Relaxed structures: amorphous Sb25Si13Ge11Te51

A learned potential made each cell by melting and quenching, and DFT then relaxed it at 0 K.

A cell of the glass, with its volume free (Ge11Sb24Si13Te50), relaxed in r2SCAN+rVV10:
98
Lattice="14.9033 0 0 0 14.9033 0 0 0 14.9033" pbc="T T T"
Te 9.545 6.546 0.346
Te 11.953 3.374 0.447
Te 13.663 7.179 0.444
Te 13.112 14.292 0.486
Te 0.518 3.135 0.943
Te 10.223 11.553 0.981
Te 4.151 12.266 1.126
Si 11.744 5.768 1.368
Sb 9.531 2.291 1.517
Sb 3.288 2.511 1.536
Te 2.547 8.109 1.659
Sb 13.037 11.716 1.68
Te 6.14 5.788 1.934
Te 5.946 0.787 2.198
Sb 6.505 12.872 2.563
Ge 3.79 10.203 2.694
Te 0.986 13.701 2.881
Sb 10.75 14.896 2.867
Si 4.02 6.605 3.066
Te 6.257 9.505 3.284
Te 14.677 5.542 3.517
Te 11.628 8.677 3.466
Si 12.246 6.19 3.688
Sb 2.123 1.201 3.85
Te 12.872 1.557 4.005
Te 3.179 4.473 4.129
Te 0.185 9.678 4.167
Sb 6.248 4.17 4.296
Te 9.289 4.779 4.374
Ge 4.63 0.442 4.495
Te 12.214 12.465 4.479
Si 13.974 14.219 4.529
Te 8.683 0.25 4.806
Si 4.968 7.869 4.831
Sb 2.508 11.197 4.93
Sb 9.289 8.749 5.076
Te 5.323 12.89 5.179
Sb 1.052 7.204 5.413
Sb 10.264 2.383 5.891
Ge 12.104 6.164 6.134
Te 5.782 1.81 6.393
Te 5.996 6.164 6.351
Ge 13.585 10.133 6.447
Te 3.764 9.234 6.58
Te 0.292 14.251 6.742
Sb 9.525 6.412 6.755
Sb 0.003 2.915 6.95
Te 9.555 10.825 6.941
Sb 13.943 7.577 7.438
Te 12.407 4.002 7.675
Te 8.464 3.292 7.896
Te 1.844 4.953 7.86
Te 11 14.811 7.893
Sb 6.334 14.295 8.188
Te 0.646 10.691 8.319
Sb 2.893 1.814 8.405
Si 13.336 13.971 8.501
Ge 11.288 10.647 8.933
Si 13.456 11.688 9.217
Te 3.713 14.095 9.27
Te 5.997 11.398 9.5
Ge 0.496 2.268 9.571
Te 11.069 8.106 9.643
Sb 9.963 1.901 9.847
Te 4.988 3.124 9.907
Te 3.834 7.145 9.876
Ge 0.243 4.749 10.1
Sb 7.37 8.941 10.145
Si 14.258 0.27 10.298
Sb 9.711 12.297 10.41
Te 7.693 0.372 10.688
Te 8.103 5.784 11.132
Si 4.149 5.092 11.243
Te 0.121 8.193 11.439
Ge 13.599 11.934 11.621
Te 0.767 13.563 11.631
Si 12.592 7.549 11.656
Ge 5.147 8.631 11.681
Te 12.279 5.048 11.751
Te 12.286 0.736 11.864
Sb 5.286 12.433 12.049
Ge 5.355 1.396 12.067
Sb 9.144 10.043 12.11
Si 11.566 13.177 12.059
Te 1.93 4.789 12.452
Te 3.37 10.408 12.477
Si 6.067 5.341 12.584
Si 14.152 10.036 12.994
Sb 9.863 4.549 13.242
Sb 0.948 2.112 13.3
Sb 11.939 8.843 13.834
Te 7.271 11.314 13.765
Te 6.293 3.206 13.879
Te 5.572 7.371 13.965
Te 3.102 0.596 14.19
Te 9.004 0.555 14.235
Ge 10.827 13.555 14.332
Te 0.783 10.89 14.737

A cell of the glass, with its volume free (Ge11Sb26Si13Te52), relaxed in r2SCAN+rVV10:
102
Lattice="15.112 0 0 0 15.112 0 0 0 15.112" pbc="T T T"
Sb 3.869 3.401 0.139
Te 3.703 14.307 0.128
Te 12.635 1.066 0.236
Si 13.349 10.869 0.24
Te 3.582 10.086 0.448
Te 7.672 3.834 0.597
Sb 9.461 12.856 0.637
Ge 10.078 1.793 1.056
Sb 1.089 6.178 1.093
Te 7.778 9.046 1.11
Sb 1.084 3.291 1.175
Te 11.143 10.711 1.456
Sb 5.748 6.855 1.726
Te 0.08 11.263 1.914
Ge 12.884 4.932 2.097
Te 12.003 7.426 2.301
Sb 14.855 0.3 2.361
Te 6.207 12.469 2.484
Sb 8.313 5.824 2.564
Te 6.548 1.312 2.693
Si 4.596 10.521 2.724
Te 10.316 14.734 2.802
Te 10.953 3.449 3.029
Te 4.018 4.642 3.21
Sb 13.509 12.975 3.443
Te 2.394 0.458 3.713
Si 5.552 8.572 3.672
Ge 8.425 11.615 3.859
Te 14.66 4.523 3.997
Si 5.753 3.162 4.266
Te 2.875 11.518 4.269
Sb 13.823 1.924 4.611
Sb 8.513 0.722 4.663
Si 12.671 7.925 4.671
Te 0.093 8.297 4.7
Te 7.715 9.19 4.826
Te 7.685 4.563 5.032
Sb 4.818 14.442 5.332
Te 4.003 7.541 5.373
Te 11.597 10.075 5.469
Sb 1.468 2.351 5.553
Te 15.097 12.642 5.815
Te 7.594 13.33 5.968
Te 11.854 6.171 6.33
Ge 3.834 10.002 6.252
Te 5.1 1.967 6.43
Si 15.103 10.11 6.448
Te 11.573 14.548 6.583
Si 13.09 9.621 7.488
Te 1.115 0.382 7.571
Sb 5.854 11.102 7.619
Ge 10.092 12.379 7.71
Sb 3.857 13.193 7.837
Te 9.167 2.203 8.01
Te 13.165 3.156 8.006
Te 0.475 6.23 8.099
Te 1.888 9.98 8.052
Ge 13.685 13.599 8.145
Te 7.334 7.34 8.19
Si 13.225 7.31 8.167
Si 11.475 1.3 8.35
Sb 9.387 9.214 9.02
Te 12.361 11.276 9.244
Te 3.99 5.647 9.26
Sb 4.943 8.449 9.261
Te 5.419 14.892 9.458
Te 1.649 2.063 9.686
Te 9.201 13.506 9.932
Sb 8.502 5.46 10.164
Si 1.806 6.346 10.287
Te 0.701 13.095 10.314
Te 12.309 0.275 10.52
Sb 7.862 2.606 10.512
Te 12.643 6.771 10.525
Sb 7.669 11.082 10.459
Sb 13.993 2.594 10.673
Ge 11.011 8.788 11.286
Ge 1.922 0.007 11.375
Si 4.194 14.263 11.537
Te 2.348 8.481 11.566
Sb 14.963 9.789 11.781
Te 4.016 11.741 11.893
Te 1.259 4.721 12.148
Sb 6.378 5.746 12.059
Te 6.383 8.581 12.234
Te 9.932 3.309 12.295
Te 4.454 2.519 12.542
Ge 1.348 11.964 12.636
Te 9.239 11.142 12.997
Te 0.456 0.903 13.284
Si 5.106 0.242 13.353
Te 13.238 12.492 13.372
Te 10.318 7.309 13.536
Ge 8.526 5.215 13.607
Te 7.457 14.772 13.723
Si 8.368 8.932 13.835
Sb 11.129 14.33 13.853
Sb 3.09 5.933 14.074
Te 14.205 8.722 14.29
Sb 5.487 12.059 14.62
Ge 0.75 13.642 14.633
Sb 14.134 4.736 14.809

A cell of the glass, with its volume free (Ge11Sb24Si13Te50), relaxed in r2SCAN+rVV10:
98
Lattice="14.7906 0 0 0 14.7906 0 0 0 14.7906" pbc="T T T"
Sb 9.94 8.08 0.041
Te 14.125 10.781 0.076
Te 9.507 2.094 0.302
Te 1.804 13.6 0.257
Sb 7.997 13.956 0.765
Sb 12.153 6.348 0.853
Ge 3.253 0.923 0.991
Te 7.181 11.117 0.997
Ge 4.149 12.125 1.141
Te 2.86 9.015 1.183
Ge 5.709 5.609 1.316
Te 8.971 6.033 1.814
Te 2.946 5.094 1.931
Sb 11.16 10.249 2.133
Te 5.373 14.489 2.088
Te 12.847 1.434 2.609
Si 10.359 1.522 2.656
Sb 13.099 8.179 2.855
Te 14.469 4.836 3.227
Te 5.722 8.214 3.168
Sb 1.26 9.974 3.235
Te 1.963 1.416 3.255
Sb 0.66 13.732 3.38
Te 9.039 14.34 3.466
Te 12.217 12.379 3.685
Te 5.965 3.167 3.754
Si 8.095 7.513 3.767
Te 3.128 12.095 3.788
Te 9.909 3.406 4.27
Ge 3.935 4.692 4.317
Sb 9.69 9.432 4.469
Ge 12.26 4.6 4.56
Sb 7.844 11.557 5.043
Ge 4.413 6.995 5.094
Te 11.72 7.091 5.139
Sb 13.888 0.939 5.369
Te 2.128 8.258 5.409
Sb 13.166 11.002 5.937
Sb 6.842 1.671 5.966
Ge 0.36 5.533 5.966
Te 8.05 6.194 5.966
Sb 4.489 14.77 5.951
Te 2.426 3.647 6.19
Sb 5.37 10.65 6.212
Sb 0.904 12.449 6.506
Te 11.428 0.206 6.649
Te 13.129 3.697 6.848
Si 5.844 6.926 7.034
Si 11.466 12.534 7.201
Si 9.226 11.679 7.259
Si 5.562 12.922 7.503
Si 6.767 3.211 8.102
Te 0.441 14.764 8.061
Te 13.639 8.582 8.318
Sb 3.153 0.808 8.385
Te 5.854 9.005 8.449
Te 9.602 9.372 8.397
Te 9.261 3.664 8.541
Te 7.887 13.484 8.491
Si 5.469 5.135 8.56
Te 1.806 6.808 8.614
Sb 2.133 10.778 8.671
Sb 3.024 4.369 9.27
Si 11.807 9.842 9.537
Te 3.914 12.936 9.529
Te 12.148 12.341 9.66
Te 14.508 3.098 10.005
Sb 12.64 5.229 10.014
Te 6.222 1.715 10.062
Te 6.681 6.02 10.626
Sb 14.596 7.316 10.72
Te 0.616 11.015 11.023
Te 10.653 1.005 11.205
Sb 8.63 3.039 11.237
Sb 9.168 12.879 11.536
Te 7.925 10.195 11.657
Te 2.901 1.493 11.965
Sb 9.86 7.221 12.016
Te 12.058 9.05 11.969
Te 14.155 14.403 11.971
Te 2.782 5.354 12.068
Sb 2.334 8.973 12.06
Si 0.394 1.915 12.152
Ge 2.003 13.598 12.276
Te 11.293 4.784 12.469
Si 5.207 5.508 12.627
Te 6.636 13.817 12.65
Te 4.029 11.214 12.916
Si 6.504 11.346 13.337
Ge 11.324 0.582 13.777
Te 5.88 3.479 14.012
Te 5.607 7.485 14.095
Te 10.564 12.802 14.07
Te 14.623 6.656 14.164
Si 0.899 8.971 14.316
Te 14.556 2.796 14.396
Ge 3.111 3.105 14.365
Ge 13.729 0.186 14.753

A cell of the glass, with its volume free (Ge11Sb26Si13Te52), relaxed in r2SCAN+rVV10:
102
Lattice="15.0465 0 0 0 15.0465 0 0 0 15.0465" pbc="T T T"
Si 0.385 2.096 0.173
Ge 4.347 12.197 0.176
Ge 7.71 3.45 0.378
Te 0.626 4.543 0.483
Si 4.669 9.772 0.499
Si 9.904 2.965 1.037
Te 4.748 5.545 1.222
Te 2.351 0.971 1.257
Te 13.67 7.461 1.396
Te 10.025 0.468 1.566
Si 12.434 9.647 1.582
Te 13.527 1.259 1.662
Ge 14.725 13.794 1.799
Ge 7.272 0.022 1.984
Ge 1.072 8.259 2.09
Te 8.339 12.449 2.066
Te 10.131 9.05 2.389
Sb 6.121 3.297 2.53
Te 4.395 13.22 2.624
Sb 2.265 3.767 2.736
Te 5.614 9.254 2.816
Te 10.277 4.477 2.997
Te 1.03 10.747 2.963
Si 6.231 11.647 3.303
Si 13.599 10.649 3.375
Sb 7.712 5.43 3.702
Te 12.833 13.029 3.651
Te 2.092 6.628 3.913
Te 13.495 4.794 4.164
Sb 0.115 2.573 4.302
Sb 11.354 7.487 4.379
Te 7.339 0.739 4.62
Sb 9.718 12.216 4.592
Sb 10.034 0.072 4.898
Te 4.292 2.329 5.035
Te 13.143 9.411 5.518
Te 1.963 14.733 5.476
Te 7.01 11.886 5.66
Ge 14.998 6.331 5.773
Te 9.214 8.389 6.048
Te 5.139 6.184 6.193
Sb 7.682 4.331 6.404
Te 1.323 4.014 6.489
Te 10.556 3.307 6.652
Sb 0.61 12.528 6.84
Sb 6.108 8.707 7.113
Sb 13.192 14.056 7.115
Si 3.975 2.259 7.535
Si 8.918 6.378 7.539
Te 3.52 9.803 7.557
Si 1.976 0.892 7.742
Te 9.226 14.414 7.676
Sb 14.623 2.177 7.847
Sb 11.039 12.253 8.032
Sb 4.357 12.523 8.063
Si 10.739 5.164 8.379
Te 13.129 6.024 8.509
Te 5.701 0.765 8.702
Te 2.228 6.402 8.663
Sb 4.507 4.559 8.854
Te 14.957 9.751 9.149
Te 1.883 13.65 9.185
Sb 10.297 1.595 9.302
Te 7.849 11.276 9.339
Te 7.328 7.179 9.461
Te 7.71 2.729 9.669
Te 11.032 8.981 9.843
Te 13.576 14.816 9.829
Sb 13.915 3.817 10.127
Si 1.133 5.014 10.518
Ge 2.128 8.549 10.52
Si 8.647 9.202 10.534
Sb 5.213 11.525 10.632
Te 10.056 4.467 10.709
Te 2.794 3.134 10.906
Sb 11.692 12.862 10.872
Sb 14.655 11.351 11.375
Ge 11.988 7.244 11.682
Sb 6.099 14.063 11.677
Te 9.895 14.9 11.747
Te 4.892 7.803 12.016
Te 2.438 11.191 12.219
Te 0.831 6.749 12.251
Sb 6.239 5.109 12.399
Te 3.529 14.977 12.532
Te 14.803 1.396 12.889
Ge 8.518 9.288 13.003
Te 7.42 2.264 13.131
Te 13.654 9.225 13.053
Sb 3.715 4.336 13.624
Te 10.069 7.295 13.628
Te 10.027 11.455 13.572
Sb 12.132 0.805 14.044
Ge 6.278 8.604 14.07
Ge 2.255 13.157 14.132
Te 11.479 3.569 14.218
Te 6.689 12.839 14.167
Te 13.628 12.884 14.437
Sb 4.772 1.705 14.502
Si 12.269 10.754 14.534
Sb 7.302 6.141 14.995
Te 2.612 8.342 14.986

A cell of the glass, with its volume free (Ge11Sb24Si13Te50), relaxed in r2SCAN+rVV10:
98
Lattice="14.9677 0 0 0 14.9677 0 0 0 14.9677" pbc="T T T"
Te 13.92 7.318 0.139
Sb 14.403 13.477 0.35
Te 12.944 1.828 0.401
Te 5.218 7.154 0.569
Si 10.938 3.506 0.669
Te 0.918 10.987 0.794
Si 1.404 0.142 1.001
Te 3.478 13.625 1.029
Sb 7.334 5.228 1.114
Te 9.089 7.507 1.078
Te 9.006 1.985 1.237
Te 10.324 13.244 1.195
Sb 11.166 10.538 1.257
Te 0.756 4.783 2.029
Te 4.6 2.88 2.183
Te 11.477 5.198 2.439
Sb 7.523 11.356 2.47
Te 6.674 14.059 2.731
Te 4.846 10.556 2.868
Si 2.245 3.034 3.125
Sb 13.383 11.031 3.05
Ge 5.727 7.977 3.314
Sb 13.368 2.169 3.414
Sb 0.983 0.781 3.523
Te 13.672 8.291 3.554
Te 3.139 7.244 3.698
Si 10.535 13.449 3.715
Te 7.144 4.823 3.946
Te 12.598 14.602 4.549
Sb 1.864 9.608 4.572
Ge 8.412 14.162 4.649
Sb 9.847 4.741 4.803
Te 10.992 11.221 4.772
Te 4.104 0.072 4.923
Te 10.033 7.558 5.198
Te 2.676 4.097 5.389
Te 8.469 1.569 5.657
Te 13.84 5.57 5.894
Sb 4.207 10.737 5.863
Si 3.128 13.101 6.243
Te 13.52 2.838 6.406
Te 7.49 12.525 6.445
Te 0.571 12.991 6.402
Te 6.011 7.921 6.453
Sb 13.481 9.328 6.491
Ge 2.997 1.786 6.634
Sb 1.13 8.176 6.937
Si 8.364 7.394 7.104
Sb 5.557 4.983 7.312
Sb 12.173 7.008 7.689
Ge 0.676 1.872 7.778
Sb 10.046 0.896 7.907
Sb 9.867 12.881 7.924
Te 8.321 4.965 8.018
Te 4.826 2.28 8.443
Sb 2.67 9.935 8.567
Te 3.785 13.679 8.563
Te 9.177 9.065 8.814
Te 1.112 4.237 8.949
Te 13.131 11.111 8.938
Sb 6.467 9.985 8.967
Sb 1.195 12.368 9.1
Te 13.98 0.535 9.313
Te 11.608 4.039 9.715
Sb 7.794 1.108 9.767
Te 4.552 6.214 9.768
Te 14.153 7.1 9.857
Ge 8.464 13.477 10.122
Ge 13.883 2.98 10.714
Si 13.434 9.351 10.658
Ge 2.251 8.146 10.818
Sb 3.124 3.752 10.865
Si 5.857 8.264 10.939
Te 6.724 11.822 11.137
Ge 9.537 1.411 11.768
Te 10.387 13.913 11.889
Te 3.749 14.519 11.868
Sb 1.393 1.09 12.024
Ge 11.577 2.743 12.014
Te 0.539 10.057 12.018
Te 11.35 9.127 12.076
Te 7.817 7.454 12.309
Te 4.157 9.294 12.431
Te 14.405 14.072 12.564
Te 2.137 5.644 12.882
Sb 14.293 5.239 13.023
Te 5.948 3.478 13.208
Te 10.722 4.788 13.496
Ge 7.966 1.785 13.714
Sb 12.334 11.181 13.683
Te 6.996 14.336 13.865
Si 4.598 14.939 14.177
Si 14.361 9.649 14.251
Si 1.702 1.938 14.455
Si 7.242 8.409 14.601
Te 7.298 10.929 14.586
Ge 4.11 2.253 14.676
Si 14.956 3.491 14.941

A cell of the glass, with its volume free (Ge11Sb26Si13Te52), relaxed in r2SCAN+rVV10:
102
Lattice="15.0877 0 0 0 15.0877 0 0 0 15.0877" pbc="T T T"
Sb 8.182 5.147 0.098
Sb 10.461 0.756 0.298
Te 6.259 0.125 0.502
Te 0.443 12.341 0.594
Sb 9.957 7.434 0.721
Te 8.12 11.536 0.883
Ge 3.709 3.205 1.405
Te 11.463 5.091 1.357
Si 2.948 9.301 1.379
Sb 2.672 13.94 1.412
Sb 0.378 9.547 2.102
Ge 8.695 14.201 2.145
Te 13.913 0.679 2.15
Ge 14.475 3.419 2.272
Te 3.895 7.235 2.434
Te 4.344 11.102 2.512
Te 14.775 6.675 2.725
Te 12.155 9.609 2.675
Te 8.579 7.59 3.12
Te 5.747 4.412 3.177
Te 8.888 2.041 3.255
Te 1.869 3.302 3.499
Sb 1.055 14.963 3.68
Te 10.763 13.354 3.767
Sb 9.571 10.333 3.933
Te 4.972 0.256 4.077
Sb 10.929 5.371 4.104
Si 6.517 2.291 4.192
Ge 12.656 7.529 4.175
Sb 5.372 9.111 4.194
Ge 7.222 13.872 4.261
Te 12.924 3.358 4.563
Sb 1.699 6.245 4.745
Te 14.632 12.782 4.709
Sb 10.677 0.762 5.242
Te 1.224 9.243 5.154
Te 7.072 11.492 5.356
Si 3.557 9.862 5.923
Te 3.646 12.363 6.073
Sb 11.351 10.638 6.239
Ge 6.95 2.175 6.549
Te 7.379 7.381 6.491
Te 8.231 14.949 6.585
Te 15.017 5.095 6.726
Te 4.052 5.124 6.794
Sb 13.038 8.316 6.765
Si 14.857 13.684 7.027
Te 1.509 0.467 7.138
Sb 8.543 4.049 7.565
Te 12.424 14.017 7.678
Te 11.109 6.551 7.84
Si 5.341 6.958 7.936
Te 10.993 2.749 7.984
Si 3.973 8.9 8.052
Sb 4.911 2.203 8.32
Si 9.026 7.965 8.359
Te 9.509 10.435 8.359
Te 1.632 7.964 8.537
Ge 1.91 5.194 8.588
Te 0.594 11.914 8.707
Ge 3.483 12.807 8.753
Te 14.19 2.528 9.55
Te 5.817 14.83 9.529
Si 0.946 0.812 9.61
Te 4.776 10.568 9.679
Si 6.151 6.019 9.942
Sb 11.953 0.834 10.015
Sb 6.962 3.518 9.961
Ge 13.199 5.873 10.195
Te 13.399 8.62 10.301
Te 9.569 13.691 10.379
Si 0.542 13.729 10.539
Sb 11.686 11.75 10.566
Te 8.024 7.596 10.68
Te 2.6 2.19 10.929
Te 3.981 6.312 11.211
Sb 0.952 8.279 11.277
Sb 0.52 5.481 11.727
Te 2.573 13.162 11.933
Sb 4.452 0.287 11.96
Te 13.564 13.593 12.004
Te 6.273 12.356 12.396
Te 11.655 6.371 12.478
Si 8.448 13.527 12.649
Sb 9.613 4.409 12.666
Te 10.621 10.245 12.745
Sb 11.35 2.103 12.89
Sb 0.958 10.796 13.299
Te 5.704 3.259 13.446
Si 4.622 5.459 13.524
Sb 8.129 0.815 13.642
Te 13.931 2.887 13.621
Te 3.363 9.437 13.984
Sb 14.08 5.989 14.122
Si 9.689 12.164 14.06
Te 6.393 7.136 14.252
Te 14.109 9.02 14.538
Ge 14.671 0.408 14.578
Te 2.186 1.066 14.846
Te 2.548 5.286 14.992
Ge 5.679 12.563 15.035
Te 11.697 13.363 14.957
